Relaxed structures: Pnma SrTa2O6(101) on Fm-3m PbS(111)

1 cell of SrTa2O6(101) on 6 of PbS(111), with [010] along [1-21]; the film is strained by +2.1% and −4.5% in the plane and +0.6% along its normal. The learned potential PET-MAD placed the film on the substrate, for up to three pairs of terminations. DFT then relaxed up to 6 Å on each side of the interface, with the rest of the substrate held and the rest of the film rigid, and the same atoms of each slab alone.

The interface (96 O, 42 Pb, 42 S, 16 Sr and 32 Ta atoms), relaxed in r2SCAN+rVV10:
228
Lattice="0 7.2804 0 -12.6099 0 0 0 0 57.6" pbc="T T F"
Pb -10.504 6.238 6.811
Pb -6.301 6.238 6.811
Pb -2.098 6.238 6.811
S -12.608 5.035 8.123
S -8.405 5.035 8.123
S -4.202 5.035 8.123
S -10.513 1.086 8.33
S -6.309 1.086 8.33
S -2.106 1.086 8.33
Pb -8.41 0.047 9.963
Pb -4.207 0.047 9.963
Pb -0.003 0.047 9.963
Pb -10.504 3.638 9.969
Pb -6.3 3.638 9.969
Pb -2.097 3.638 9.969
S -8.405 2.513 11.636
S -4.202 2.513 11.636
S 0.001 2.513 11.636
S -10.509 5.988 11.732
S -6.306 5.988 11.732
S -2.103 5.988 11.732
Pb -10.508 1.213 13.415
Pb -6.305 1.213 13.415
Pb -2.102 1.213 13.415
Pb -8.407 4.854 13.415
Pb -4.203 4.854 13.415
Pb 0 4.854 13.415
S -8.407 0 15.131
S -4.203 0 15.131
S 0 0 15.131
S -10.508 3.64 15.131
S -6.305 3.64 15.131
S -2.102 3.64 15.131
Pb -8.407 2.427 16.847
Pb -4.203 2.427 16.847
Pb 0 2.427 16.847
Pb -10.508 6.067 16.847
Pb -6.305 6.067 16.847
Pb -2.102 6.067 16.847
S -10.508 1.213 18.563
S -6.305 1.213 18.563
S -2.102 1.213 18.563
S -8.407 4.854 18.563
S -4.203 4.854 18.563
S 0 4.854 18.563
Pb -8.407 0 20.279
Pb -4.203 0 20.279
Pb 0 0 20.279
Pb -10.508 3.64 20.279
Pb -6.305 3.64 20.279
Pb -2.102 3.64 20.279
S -8.407 2.427 21.995
S -4.203 2.427 21.995
S 0 2.427 21.995
S -10.508 6.067 21.995
S -6.305 6.067 21.995
S -2.102 6.067 21.995
Pb -10.508 1.213 23.711
Pb -6.305 1.213 23.711
Pb -2.102 1.213 23.711
Pb -8.407 4.854 23.711
Pb -4.203 4.854 23.711
Pb 0 4.854 23.711
S -12.595 7.205 25.339
S -8.412 0.018 25.448
S -6.327 3.862 25.44
S -4.163 7.253 25.422
S -10.381 3.591 25.485
S -2.214 3.59 25.46
Pb -6.27 6.117 26.975
Pb -12.603 2.385 27.249
Pb -8.507 2.424 27.241
Pb -4.13 2.458 27.234
Pb -10.59 6.089 27.179
Pb -2.032 6.109 27.166
S -2.194 1.245 28.665
S -10.46 1.221 28.778
S -4.048 4.908 28.813
S -8.508 4.984 28.857
S -12.495 4.565 28.968
S -6.36 1.743 29.957
Pb -6.279 4.268 30.138
Pb -1.903 3.468 30.636
Pb -10.479 3.515 30.675
Sr -9.062 7.183 31.092
Sr -3.053 7.12 31.263
O -1.014 1.295 31.543
O -1.117 5.684 31.602
O -5.582 7.044 31.974
O -10.695 5.636 32.248
O -10.676 1.339 32.314
O -3.936 1.914 32.535
O -12.393 3.49 32.476
O -3.973 5.018 32.629
Ta -6.009 1.569 32.654
O -7.861 1.232 32.886
Ta -12.507 1.582 32.948
O -6.258 3.475 32.887
Ta -12.511 5.394 32.93
Ta -5.998 5.4 32.884
O -7.875 5.715 32.857
O -9.262 3.478 33.288
O -0.04 7.124 33.787
O -3.111 7.103 34.034
Ta -9.499 1.733 34.078
Ta -9.497 5.223 34.072
O -1.476 2.092 34.234
O -1.433 4.851 34.279
Ta -3.303 1.71 34.358
Ta -3.243 5.219 34.412
O -5.52 1.31 34.465
O -9.627 7.116 34.459
O -11.279 4.964 34.715
O -5.547 5.594 34.651
O -11.273 1.998 34.752
O -3.877 3.465 34.966
O -8.538 2.071 35.692
Sr -6.357 3.427 35.662
O -8.552 4.869 35.682
Sr -0.175 3.467 36.012
Sr -11.717 7.112 36.075
O -3.417 1.242 36.375
O -3.407 5.712 36.376
Sr -5.614 7.133 36.505
O -8.12 7.109 37.074
O -0.66 1.34 37.348
O -0.655 5.599 37.345
O -6.475 1.95 37.588
O -2.317 3.466 37.578
O -6.483 4.979 37.584
Ta -8.638 1.598 37.677
Ta -8.636 5.354 37.679
O -10.492 1.243 37.866
O -10.489 5.699 37.876
Ta -2.477 1.593 37.985
O -8.856 3.469 38.037
Ta -2.473 5.344 37.981
O -11.877 3.472 38.348
O -2.657 7.105 38.751
Ta -12.077 1.708 39.113
Ta -12.078 5.235 39.115
O -5.684 7.106 39.054
O -4.051 2.051 39.232
O -4.056 4.876 39.219
Ta -5.91 1.696 39.414
Ta -5.913 5.221 39.411
O -8.066 1.345 39.506
O -8.056 5.593 39.508
O -12.228 7.111 39.517
O -1.275 1.958 39.757
O -1.28 4.976 39.753
O -6.42 3.466 40.026
O -11.118 2.064 40.71
Sr -8.91 3.469 40.656
O -11.131 4.87 40.715
Sr -2.813 3.474 41.025
Sr -1.724 7.106 41.103
O -6.026 1.232 41.416
O -6.015 5.706 41.409
Sr -8.234 7.106 41.463
O -10.72 7.109 42.103
O -3.26 1.34 42.377
O -3.255 5.599 42.374
O -9.075 1.95 42.617
O -4.917 3.466 42.607
O -9.083 4.979 42.613
Ta -11.238 1.598 42.706
Ta -11.236 5.354 42.708
O -0.482 1.243 42.895
O -0.479 5.699 42.905
Ta -5.077 1.593 43.014
Ta -5.073 5.344 43.01
O -11.456 3.469 43.066
O -1.867 3.472 43.377
O -5.257 7.105 43.78
Ta -2.067 1.708 44.142
Ta -2.068 5.235 44.144
O -8.284 7.106 44.084
O -6.656 4.876 44.248
O -6.651 2.051 44.261
Ta -8.51 1.696 44.443
Ta -8.513 5.221 44.44
O -10.666 1.345 44.535
O -10.656 5.593 44.537
O -2.218 7.111 44.546
O -3.875 1.958 44.786
O -3.88 4.976 44.782
O -9.02 3.466 45.055
O -1.071 2.04 45.734
Sr -11.477 3.469 45.678
O -1.07 4.9 45.734
Sr -5.439 3.469 46.06
Sr -4.405 7.11 46.188
O -8.669 1.261 46.414
O -8.667 5.675 46.41
Sr -10.738 7.109 46.425
O -0.595 7.109 47.204
O -6.003 1.378 47.283
O -6.003 5.561 47.277
Ta -1.28 1.574 47.705
O -11.503 1.898 47.665
O -11.502 5.04 47.664
Ta -1.28 5.365 47.705
O -3.082 1.309 47.831
O -3.082 5.632 47.829
O -7.812 3.469 47.851
Ta -7.69 1.553 48.047
O -1.281 3.469 48.005
Ta -7.69 5.38 48.041
O -4.529 3.47 48.385
O -8.131 7.107 48.706
O -4.759 7.11 49.177
Ta -4.695 1.715 49.253
Ta -4.692 5.224 49.252
O -0.665 1.456 49.544
Ta -11.232 1.72 49.468
O -9.375 1.99 49.501
O -9.375 4.95 49.499
Ta -11.232 5.22 49.466
O -0.665 5.485 49.544
O -6.536 1.929 49.791
O -6.533 5.01 49.788
O -11.087 7.11 49.872
O -11.587 3.47 50.374
Sr -1.794 3.469 50.588
O -3.69 2.014 50.703
O -3.685 4.929 50.701
Sr -7.98 3.473 50.788

The strained slab of Pnma SrTa2O6(101) alone (96 O, 16 Sr and 32 Ta atoms), relaxed in r2SCAN+rVV10:
144
Lattice="0 7.2804 0 -12.6099 0 0 0 0 33.6" pbc="T T F"
Sr -9.142 7.112 7.088
O -0.834 1.294 7.164
O -0.834 5.651 7.164
Sr -2.733 7.112 7.263
O -5.553 7.112 7.482
O -6.041 3.471 7.978
O -10.597 1.367 8.076
O -10.597 5.577 8.076
O -3.855 1.844 8.314
O -3.855 5.099 8.312
O -7.748 1.309 8.398
Ta -5.889 1.583 8.397
Ta -5.889 5.36 8.396
O -7.747 5.636 8.399
Ta -12.439 1.585 8.617
Ta -12.439 5.359 8.617
O -12.36 3.472 8.672
O -9.014 3.473 9.132
O -0.006 7.112 9.486
Ta -9.439 1.748 9.815
Ta -9.439 5.196 9.817
O -3.203 7.111 9.848
O -1.433 2.001 10.037
O -1.433 4.941 10.035
O -9.324 7.112 10.006
O -5.609 1.404 10.197
Ta -3.235 1.726 10.158
Ta -3.235 5.215 10.156
O -5.609 5.538 10.196
O -11.134 1.918 10.576
O -11.135 5.027 10.576
O -3.91 3.471 10.669
O -8.462 2.047 11.444
Sr -6.38 3.471 11.446
O -8.466 4.898 11.447
Sr -0.098 3.472 11.693
Sr -11.714 7.113 11.813
O -3.446 1.252 12.128
O -3.445 5.69 12.125
Sr -5.658 7.11 12.181
O -8.104 7.113 12.812
O -0.644 1.344 13.086
O -0.639 5.602 13.084
O -6.459 1.954 13.326
O -2.301 3.47 13.317
O -6.467 4.983 13.323
Ta -8.622 1.601 13.416
Ta -8.62 5.358 13.418
O -10.476 1.247 13.604
O -10.473 5.702 13.614
Ta -2.461 1.596 13.724
Ta -2.457 5.348 13.719
O -8.84 3.473 13.775
O -11.861 3.476 14.086
O -2.641 7.108 14.49
O -5.668 7.109 14.793
Ta -12.061 1.711 14.851
Ta -12.062 5.238 14.854
O -4.035 2.055 14.971
O -4.04 4.88 14.958
Ta -5.897 5.224 15.149
O -8.05 1.349 15.244
Ta -5.894 1.7 15.152
O -8.04 5.596 15.246
O -12.212 7.115 15.255
O -1.259 1.962 15.495
O -1.264 4.979 15.491
O -6.404 3.469 15.764
O -11.102 2.067 16.448
Sr -8.894 3.472 16.394
O -11.115 4.874 16.453
Sr -2.797 3.478 16.763
Sr -1.708 7.11 16.842
O -5.999 5.71 17.148
O -6.01 1.236 17.154
Sr -8.218 7.11 17.202
O -10.704 7.113 17.841
O -3.244 1.344 18.115
O -3.239 5.602 18.113
O -4.901 3.47 18.346
Ta -11.222 1.601 18.445
O -9.059 1.954 18.355
O -9.067 4.983 18.352
Ta -11.22 5.358 18.447
O -0.466 1.247 18.633
O -0.463 5.702 18.643
Ta -5.057 5.348 18.748
Ta -5.061 1.596 18.753
O -11.44 3.473 18.804
O -1.851 3.476 19.115
O -5.241 7.108 19.518
O -8.268 7.109 19.822
Ta -2.051 1.711 19.88
Ta -2.052 5.238 19.883
O -6.635 2.055 20
O -6.64 4.88 19.987
Ta -8.494 1.7 20.181
Ta -8.497 5.224 20.178
O -10.65 1.349 20.273
O -10.64 5.596 20.275
O -2.202 7.115 20.284
O -3.859 1.962 20.524
O -3.864 4.979 20.52
O -9.004 3.469 20.793
Sr -11.461 3.472 21.417
O -1.054 2.044 21.472
O -1.054 4.904 21.472
Sr -5.423 3.472 21.798
Sr -4.389 7.114 21.927
O -8.651 5.678 22.148
O -8.653 1.264 22.152
Sr -10.722 7.113 22.163
O -0.579 7.113 22.942
O -5.987 1.381 23.022
O -5.987 5.565 23.015
Ta -1.264 1.577 23.443
O -11.487 1.902 23.403
O -11.486 5.044 23.403
Ta -1.264 5.369 23.443
O -3.066 1.313 23.569
O -7.796 3.472 23.589
O -3.066 5.635 23.567
O -1.265 3.473 23.744
Ta -7.674 1.557 23.786
Ta -7.674 5.384 23.779
O -4.513 3.474 24.123
O -8.115 7.111 24.444
O -4.743 7.114 24.916
Ta -4.679 1.719 24.991
Ta -4.676 5.228 24.99
Ta -11.216 1.724 25.206
O -9.359 1.994 25.24
O -9.359 4.954 25.238
Ta -11.216 5.223 25.204
O -0.649 1.459 25.282
O -0.649 5.489 25.282
O -6.52 1.932 25.529
O -6.517 5.014 25.526
O -11.071 7.114 25.61
O -11.571 3.474 26.112
Sr -1.778 3.473 26.326
O -3.674 2.018 26.442
O -3.669 4.933 26.439
Sr -7.964 3.476 26.527

The interface (96 O, 42 Pb, 42 S, 16 Sr and 32 Ta atoms), relaxed in r2SCAN+rVV10:
228
Lattice="0 7.2804 0 -12.6099 0 0 0 0 60.48" pbc="T T F"
Pb -10.504 6.238 7.886
Pb -6.301 6.238 7.886
Pb -2.098 6.238 7.886
S -12.608 5.035 9.197
S -8.405 5.035 9.197
S -4.202 5.035 9.197
S -10.513 1.086 9.404
S -6.309 1.086 9.404
S -2.106 1.086 9.404
Pb -8.41 0.047 11.037
Pb -4.207 0.047 11.037
Pb -0.003 0.047 11.037
Pb -10.504 3.638 11.043
Pb -6.3 3.638 11.043
Pb -2.097 3.638 11.043
S -8.405 2.513 12.711
S -4.202 2.513 12.711
S 0.001 2.513 12.711
S -10.509 5.988 12.806
S -6.306 5.988 12.806
S -2.103 5.988 12.806
Pb -10.508 1.213 14.49
Pb -6.305 1.213 14.49
Pb -2.102 1.213 14.49
Pb -8.407 4.854 14.49
Pb -4.203 4.854 14.49
Pb 0 4.854 14.49
S -8.407 0 16.206
S -4.203 0 16.206
S 0 0 16.206
S -10.508 3.64 16.206
S -6.305 3.64 16.206
S -2.102 3.64 16.206
Pb -8.407 2.427 17.922
Pb -4.203 2.427 17.922
Pb 0 2.427 17.922
Pb -10.508 6.067 17.922
Pb -6.305 6.067 17.922
Pb -2.102 6.067 17.922
S -10.508 1.213 19.638
S -6.305 1.213 19.638
S -2.102 1.213 19.638
S -8.407 4.854 19.638
S -4.203 4.854 19.638
S 0 4.854 19.638
Pb -8.407 0 21.354
Pb -4.203 0 21.354
Pb 0 0 21.354
Pb -10.508 3.64 21.354
Pb -6.305 3.64 21.354
Pb -2.102 3.64 21.354
S -8.407 2.427 23.07
S -4.203 2.427 23.07
S 0 2.427 23.07
S -10.508 6.067 23.07
S -6.305 6.067 23.07
S -2.102 6.067 23.07
Pb -10.508 1.213 24.786
Pb -6.305 1.213 24.786
Pb -2.102 1.213 24.786
Pb -8.407 4.854 24.786
Pb -4.203 4.854 24.786
Pb 0 4.854 24.786
S -6.365 3.638 26.388
S -2.048 3.671 26.406
S -10.486 3.614 26.475
S -12.571 0.116 26.591
S -8.524 7.246 26.625
S -4.116 7.203 26.551
Pb -4.223 2.359 28.11
Pb -10.444 6.055 28.234
Pb -2.143 6.057 28.221
Pb -0.032 2.312 28.273
Pb -8.439 2.398 28.292
Pb -6.37 6.07 28.307
S -2.256 1.224 29.741
S -10.509 1.129 29.772
S -6.114 1.161 29.83
S -4.166 4.971 29.873
S -8.366 4.92 30.169
S -0.37 5.069 31.147
Pb -6.224 3.519 31.201
Pb -10.824 3.254 31.645
Pb -2.35 3.311 31.567
O -0.29 2.122 31.981
Sr -3.873 7.198 31.989
Sr -10.085 7.071 32.416
O -8.072 1.157 32.602
O -12.488 7.081 33.267
O -5.212 1.362 33.458
O -5.054 5.583 33.499
O -7.069 3.561 33.623
Ta -0.514 1.561 33.748
O -10.892 1.929 33.684
O -10.89 4.923 33.705
Ta -0.279 5.305 33.834
O -2.393 1.218 33.875
Ta -7.069 1.586 34.027
O -2.213 5.749 33.958
O -0.765 3.478 34.214
O -3.715 3.479 34.52
Ta -6.633 5.216 34.47
O -7.131 7.014 34.744
Ta -3.631 5.277 35.127
O -10.074 7.059 35.099
Ta -3.997 1.704 35.179
O -8.506 2.006 35.401
Ta -10.393 1.656 35.504
O -8.436 4.861 35.488
O -12.457 1.327 35.636
Ta -10.273 5.212 35.578
O -4.11 7.074 35.63
O -12.453 5.575 35.655
O -5.758 1.947 35.881
O -5.644 4.891 35.991
O -10.822 3.445 36.131
O -3.017 2.016 36.814
Sr -0.718 3.414 36.775
O -2.857 4.879 36.798
Sr -7.269 3.373 37.204
Sr -6.147 7.115 37.237
O -10.442 1.178 37.532
O -10.444 5.703 37.522
Sr -0.074 7.093 37.581
O -2.545 7.075 38.213
O -7.691 1.305 38.485
O -7.696 5.564 38.487
O -0.908 1.925 38.724
O -9.352 3.438 38.718
O -0.9 4.954 38.727
Ta -3.062 1.55 38.818
Ta -3.064 5.306 38.816
O -4.914 1.205 39.015
O -4.918 5.661 39.005
Ta -9.509 1.56 39.12
Ta -9.512 5.312 39.125
O -3.281 3.435 39.176
O -6.303 3.432 39.487
O -9.693 7.08 39.89
O -0.11 7.079 40.194
Ta -6.503 1.669 40.255
Ta -6.502 5.197 40.252
O -11.092 2.028 40.359
O -11.087 4.853 40.371
O -2.482 1.311 40.647
Ta -0.339 1.683 40.55
Ta -0.336 5.208 40.553
O -2.491 5.559 40.645
O -6.653 7.073 40.656
O -8.315 1.928 40.892
O -8.31 4.946 40.896
O -0.845 3.438 41.165
Sr -3.336 3.436 41.795
O -5.543 4.84 41.849
O -5.556 2.034 41.854
Sr -9.849 3.43 42.164
Sr -8.759 7.079 42.243
O -0.44 1.198 42.548
O -0.451 5.672 42.555
Sr -2.66 7.078 42.602
O -5.145 7.075 43.242
O -10.291 1.305 43.513
O -10.296 5.564 43.516
O -11.952 3.438 43.747
Ta -5.662 1.55 43.847
O -3.508 1.925 43.753
O -3.5 4.954 43.756
Ta -5.664 5.306 43.845
O -7.514 1.205 44.044
O -7.518 5.661 44.034
Ta -12.109 1.56 44.149
O -5.882 3.435 44.205
Ta -12.112 5.312 44.154
O -8.903 3.432 44.516
O -12.293 7.08 44.919
O -2.71 7.079 45.223
Ta -9.103 1.669 45.284
Ta -9.102 5.197 45.281
O -1.082 2.028 45.388
O -1.077 4.853 45.401
Ta -2.939 1.683 45.579
Ta -2.936 5.208 45.582
O -5.082 1.311 45.676
O -5.091 5.559 45.674
O -9.253 7.073 45.685
O -10.915 1.928 45.921
O -10.91 4.946 45.925
O -3.445 3.438 46.194
Sr -5.955 3.462 46.816
O -8.183 2.053 46.887
O -8.19 4.867 46.897
Sr -12.476 3.456 47.146
Sr -11.34 7.005 47.272
O -2.895 5.715 47.525
O -3.132 1.241 47.585
Sr -5.189 6.983 47.653
O -7.79 7.098 48.291
O -0.322 1.354 48.52
O -0.128 5.525 48.585
O -6.099 1.855 48.665
O -1.877 3.456 48.731
Ta -8.46 1.551 48.802
O -6.121 4.98 48.817
O -10.27 1.238 48.937
Ta -8.066 5.32 48.986
O -8.468 3.424 49.193
Ta -1.946 5.376 49.169
Ta -2.374 1.671 49.259
O -10.015 5.586 49.399
O -2.256 7.144 49.82
Ta -12.06 1.6 50.17
O -3.708 4.901 50.157
O -3.854 2.111 50.396
O -11.218 3.26 50.376
Ta -5.819 1.702 50.462
O -7.797 1.363 50.64
Ta -11.542 5.313 50.677
O -7.545 5.465 50.844
O -5.413 7.166 50.768
O -1.107 2.036 50.951
O -0.861 4.998 50.974
Ta -5.443 5.219 50.958
O -11.62 7.275 50.999
O -6.123 3.302 51.418
Sr -8.773 3.538 51.658
Sr -2.663 3.799 52.037
O -10.666 4.985 52.204
O -4.686 5.121 52.591

The strained slab of Pnma SrTa2O6(101) alone (96 O, 16 Sr and 32 Ta atoms), relaxed in r2SCAN+rVV10:
144
Lattice="0 7.2804 0 -12.6099 0 0 0 0 34.56" pbc="T T F"
O -1.301 1.486 6.882
O -7.938 1.332 7.285
Sr -3.344 0.15 7.437
Sr -9.853 7.178 7.798
O -12.474 6.936 8.056
O -5.124 1.355 8.517
Ta -0.546 1.572 8.517
O -6.958 3.629 8.477
O -4.877 5.671 8.544
O -11.058 1.825 8.634
O -0.576 3.518 8.722
Ta -7.059 1.671 8.808
O -10.798 4.998 8.838
Ta -0.16 5.334 9.015
O -2.125 5.752 9.098
O -7.345 6.917 9.156
O -2.278 1.241 9.314
Ta -6.536 5.236 9.328
O -3.699 3.49 9.661
O -8.581 1.958 10.084
Ta -3.61 5.296 10.22
Ta -4.038 1.722 10.316
O -10.101 7.065 10.265
Ta -10.529 1.673 10.495
O -8.325 4.877 10.548
O -12.473 1.328 10.658
Ta -10.138 5.192 10.68
O -12.486 5.497 10.811
O -4.098 7.09 10.761
O -5.855 1.883 10.9
O -5.649 4.973 10.963
O -10.795 3.452 11.186
Sr -0.783 3.343 11.84
O -2.843 4.873 11.894
O -3.078 2.066 11.953
Sr -7.241 3.366 12.223
Sr -6.145 7.088 12.327
O -10.407 1.218 12.578
O -10.413 5.703 12.593
Sr -0.049 7.096 12.662
O -2.535 7.07 13.29
O -7.681 1.3 13.561
O -7.686 5.559 13.563
O -0.899 1.92 13.8
O -9.342 3.433 13.794
O -0.89 4.949 13.803
Ta -3.052 1.545 13.895
Ta -3.054 5.301 13.893
O -4.904 1.2 14.092
O -4.908 5.656 14.082
Ta -9.499 1.555 14.197
Ta -9.502 5.307 14.201
O -3.272 3.43 14.253
O -6.293 3.427 14.563
O -9.683 7.075 14.967
Ta -6.494 1.665 15.331
Ta -6.493 5.192 15.329
O -0.1 7.074 15.27
O -11.082 2.023 15.435
O -11.077 4.848 15.448
Ta -0.329 1.678 15.627
Ta -0.326 5.203 15.63
O -2.472 1.306 15.724
O -2.482 5.554 15.722
O -6.644 7.068 15.733
O -8.305 1.923 15.968
O -8.3 4.941 15.973
O -0.836 3.433 16.242
O -5.547 2.029 16.93
Sr -3.326 3.43 16.872
O -5.534 4.836 16.926
Sr -9.839 3.425 17.24
Sr -8.749 7.074 17.319
O -0.43 1.193 17.625
O -0.441 5.667 17.631
Sr -2.65 7.073 17.679
O -5.135 7.07 18.318
O -10.281 1.3 18.59
O -10.286 5.559 18.593
O -3.498 1.92 18.829
O -11.942 3.433 18.823
O -3.49 4.949 18.832
Ta -5.652 1.545 18.924
Ta -5.654 5.301 18.922
O -7.504 1.2 19.121
O -7.508 5.656 19.111
Ta -12.099 1.555 19.226
Ta -12.102 5.307 19.23
O -5.872 3.43 19.282
O -8.893 3.427 19.592
O -12.283 7.075 19.996
O -2.7 7.074 20.299
Ta -9.093 1.665 20.36
Ta -9.093 5.192 20.358
O -1.072 2.023 20.464
O -1.067 4.848 20.477
Ta -2.929 1.678 20.656
Ta -2.926 5.203 20.659
O -5.072 1.306 20.753
O -5.082 5.554 20.751
O -9.243 7.068 20.762
O -10.905 1.923 20.997
O -10.9 4.941 21.002
O -3.435 3.433 21.271
Sr -5.945 3.457 21.893
O -8.174 2.047 21.964
O -8.18 4.862 21.974
Sr -12.466 3.451 22.223
Sr -11.33 7 22.349
O -2.885 5.71 22.602
O -3.123 1.236 22.662
Sr -5.179 6.978 22.729
O -7.78 7.093 23.368
O -0.312 1.349 23.596
O -6.09 1.85 23.741
O -0.118 5.52 23.662
O -1.867 3.451 23.807
Ta -8.451 1.546 23.878
O -6.111 4.975 23.893
O -10.26 1.233 24.013
Ta -8.056 5.315 24.063
Ta -1.937 5.371 24.245
Ta -2.364 1.666 24.335
O -8.458 3.419 24.269
O -10.005 5.581 24.476
O -2.246 7.139 24.897
Ta -12.05 1.595 25.247
O -3.699 4.896 25.233
Ta -5.809 1.697 25.539
O -3.844 2.106 25.472
O -11.208 3.255 25.453
O -7.787 1.358 25.716
Ta -11.532 5.308 25.754
O -5.403 7.161 25.845
O -7.535 5.46 25.921
O -1.097 2.031 26.027
Ta -5.434 5.214 26.035
O -0.851 4.993 26.051
O -11.61 7.27 26.075
O -6.114 3.297 26.494
Sr -8.763 3.533 26.734
Sr -2.653 3.794 27.114
O -10.656 4.98 27.28
O -4.676 5.116 27.668

The interface (96 O, 42 Pb, 42 S, 16 Sr and 32 Ta atoms), relaxed in r2SCAN+rVV10:
228
Lattice="0 7.2804 0 -12.6099 0 0 0 0 60.48" pbc="T T F"
Pb -10.504 6.238 7.927
Pb -6.301 6.238 7.927
Pb -2.098 6.238 7.927
S -12.608 5.035 9.239
S -8.405 5.035 9.239
S -4.202 5.035 9.239
S -10.513 1.086 9.446
S -6.309 1.086 9.446
S -2.106 1.086 9.446
Pb -8.41 0.047 11.079
Pb -4.207 0.047 11.079
Pb -0.003 0.047 11.079
Pb -10.504 3.638 11.085
Pb -6.3 3.638 11.085
Pb -2.097 3.638 11.085
S -8.405 2.513 12.753
S -4.202 2.513 12.753
S 0.001 2.513 12.753
S -10.509 5.988 12.848
S -6.306 5.988 12.848
S -2.103 5.988 12.848
Pb -10.508 1.213 14.531
Pb -6.305 1.213 14.531
Pb -2.102 1.213 14.531
Pb -8.407 4.854 14.531
Pb -4.203 4.854 14.531
Pb 0 4.854 14.531
S -8.407 0 16.247
S -4.203 0 16.247
S 0 0 16.247
S -10.508 3.64 16.247
S -6.305 3.64 16.247
S -2.102 3.64 16.247
Pb -8.407 2.427 17.964
Pb -4.203 2.427 17.964
Pb 0 2.427 17.964
Pb -10.508 6.067 17.964
Pb -6.305 6.067 17.964
Pb -2.102 6.067 17.964
S -10.508 1.213 19.68
S -6.305 1.213 19.68
S -2.102 1.213 19.68
S -8.407 4.854 19.68
S -4.203 4.854 19.68
S 0 4.854 19.68
Pb -8.407 0 21.396
Pb -4.203 0 21.396
Pb 0 0 21.396
Pb -10.508 3.64 21.396
Pb -6.305 3.64 21.396
Pb -2.102 3.64 21.396
S -8.407 2.427 23.111
S -4.203 2.427 23.111
S 0 2.427 23.111
S -10.508 6.067 23.111
S -6.305 6.067 23.111
S -2.102 6.067 23.111
Pb -10.508 1.213 24.828
Pb -6.305 1.213 24.828
Pb -2.102 1.213 24.828
Pb -8.407 4.854 24.828
Pb -4.203 4.854 24.828
Pb 0 4.854 24.828
S -8.356 7.238 26.389
S -10.525 3.818 26.516
S -0.066 0.015 26.649
S -6.393 3.519 26.561
S -2.072 3.755 26.622
S -4.143 7.236 26.551
Pb -8.547 2.307 28.108
Pb -6.357 5.852 28.231
Pb -10.478 6.069 28.207
Pb -2.027 6.185 28.205
Pb -4.157 2.291 28.365
Pb -12.557 2.469 28.612
S -6.41 1.023 29.554
S -8.454 4.712 29.87
S -12.403 5.122 29.928
S -1.97 1.46 30.173
S -4.902 4.395 30.333
S -10.528 1.667 30.61
Pb -7.014 2.801 31.223
Pb -2.324 4.112 31.348
Pb -10.559 4.136 31.655
Sr -0.007 0.819 32.614
O -3.01 5.882 33.086
O -3.208 3.142 33.203
Sr -5.147 4.724 33.276
O -7.864 4.635 33.581
O -0.348 3.012 33.934
O -0.296 6.079 34.006
O -8.4 0.971 34.077
O -2.006 0.902 34.292
O -6.154 2.587 34.315
O -6.172 6.677 34.332
Ta -8.209 2.863 34.423
Ta -8.23 6.358 34.443
O -10.055 3.127 34.571
O -10.054 6.062 34.597
Ta -2.105 6.282 34.622
Ta -2.111 2.785 34.657
O -11.518 0.934 34.942
O -2.325 4.55 35.481
Ta -11.721 2.707 35.71
Ta -11.737 6.441 35.732
O -5.421 4.605 35.837
O -3.714 6.806 35.94
O -3.71 2.325 35.988
Ta -5.511 2.7 36.123
Ta -5.525 6.511 36.137
O -7.841 3.027 36.216
O -11.848 4.569 36.152
O -7.839 6.167 36.231
O -0.892 2.438 36.419
O -0.892 6.697 36.449
O -6.167 0.968 36.698
Sr -8.677 0.949 37.398
O -10.817 2.346 37.363
O -10.804 6.814 37.379
Sr -2.388 0.926 37.694
Sr -1.356 4.573 37.757
O -5.715 3.187 38.094
O -5.727 6.003 38.099
Sr -7.914 4.586 38.162
O -10.386 4.582 38.767
O -2.922 3.071 39.039
O -2.927 6.093 39.041
O -4.584 0.939 39.272
O -8.75 2.451 39.278
O -8.742 6.703 39.281
Ta -10.903 2.826 39.372
Ta -10.905 6.35 39.37
O -0.146 3.171 39.569
O -0.149 5.996 39.559
O -11.123 0.942 39.73
Ta -4.74 2.816 39.674
Ta -4.744 6.345 39.679
O -1.534 0.945 40.041
O -4.924 4.577 40.444
O -7.951 4.578 40.748
Ta -1.735 2.707 40.809
Ta -1.734 6.46 40.806
O -6.323 2.348 40.913
O -6.318 6.804 40.925
Ta -8.18 2.693 41.104
Ta -8.177 6.449 41.107
O -10.323 3.065 41.201
O -1.885 4.583 41.21
O -10.333 6.098 41.199
O -3.546 2.448 41.446
O -3.542 6.711 41.45
O -8.687 0.938 41.719
Sr -11.177 0.941 42.349
O -0.788 2.342 42.408
O -0.775 6.816 42.403
Sr -5.08 0.946 42.718
Sr -3.991 4.578 42.797
O -8.281 3.178 43.102
O -8.292 5.985 43.109
Sr -10.501 4.579 43.156
O -0.376 4.582 43.796
O -5.522 3.071 44.067
O -5.527 6.093 44.07
O -7.184 0.939 44.301
O -11.35 2.451 44.307
O -11.342 6.703 44.31
Ta -0.893 2.826 44.401
Ta -0.895 6.35 44.399
O -2.746 3.171 44.598
O -2.749 5.996 44.588
Ta -7.34 2.816 44.703
Ta -7.343 6.345 44.708
O -1.113 0.942 44.759
O -4.134 0.945 45.07
O -7.524 4.577 45.473
Ta -4.335 2.707 45.838
O -10.551 4.578 45.777
Ta -4.334 6.46 45.835
O -8.923 2.348 45.942
O -8.918 6.804 45.955
Ta -10.78 2.693 46.133
Ta -10.777 6.449 46.136
O -0.313 3.065 46.23
O -4.485 4.583 46.239
O -0.323 6.098 46.228
O -6.146 2.448 46.475
O -6.142 6.711 46.479
O -11.287 0.938 46.748
Sr -1.16 0.941 47.355
O -3.366 2.365 47.438
O -3.366 6.8 47.437
Sr -7.715 0.941 47.746
Sr -6.659 4.582 47.835
O -10.9 3.172 48.111
Sr -0.394 4.581 48.119
O -10.903 5.987 48.114
O -2.886 4.582 48.873
O -8.199 3.067 49.01
O -8.198 6.097 49.013
O -9.868 0.94 49.302
O -1.235 2.509 49.319
O -1.237 6.654 49.319
Ta -3.546 2.844 49.421
Ta -3.546 6.32 49.421
O -5.357 3.187 49.578
O -5.357 5.978 49.579
O -3.652 0.942 49.721
Ta -9.927 2.793 49.731
Ta -9.927 6.366 49.735
O -6.754 0.942 50.035
O -10.235 4.58 50.481
O -11.63 2.426 50.932
Ta -6.914 2.672 50.913
Ta -6.916 6.491 50.913
O -11.632 6.741 50.93
Ta -0.837 2.679 51.11
Ta -0.838 6.484 51.111
O -2.913 2.969 51.232
O -7.127 4.582 51.194
O -2.913 6.197 51.232
O -8.765 2.495 51.482
O -0.675 4.582 51.538
O -8.768 6.665 51.482
O -1.212 0.942 51.993
Sr -3.995 0.942 52.293
O -5.927 2.372 52.379
O -5.933 6.797 52.381
Sr -9.142 4.578 52.548
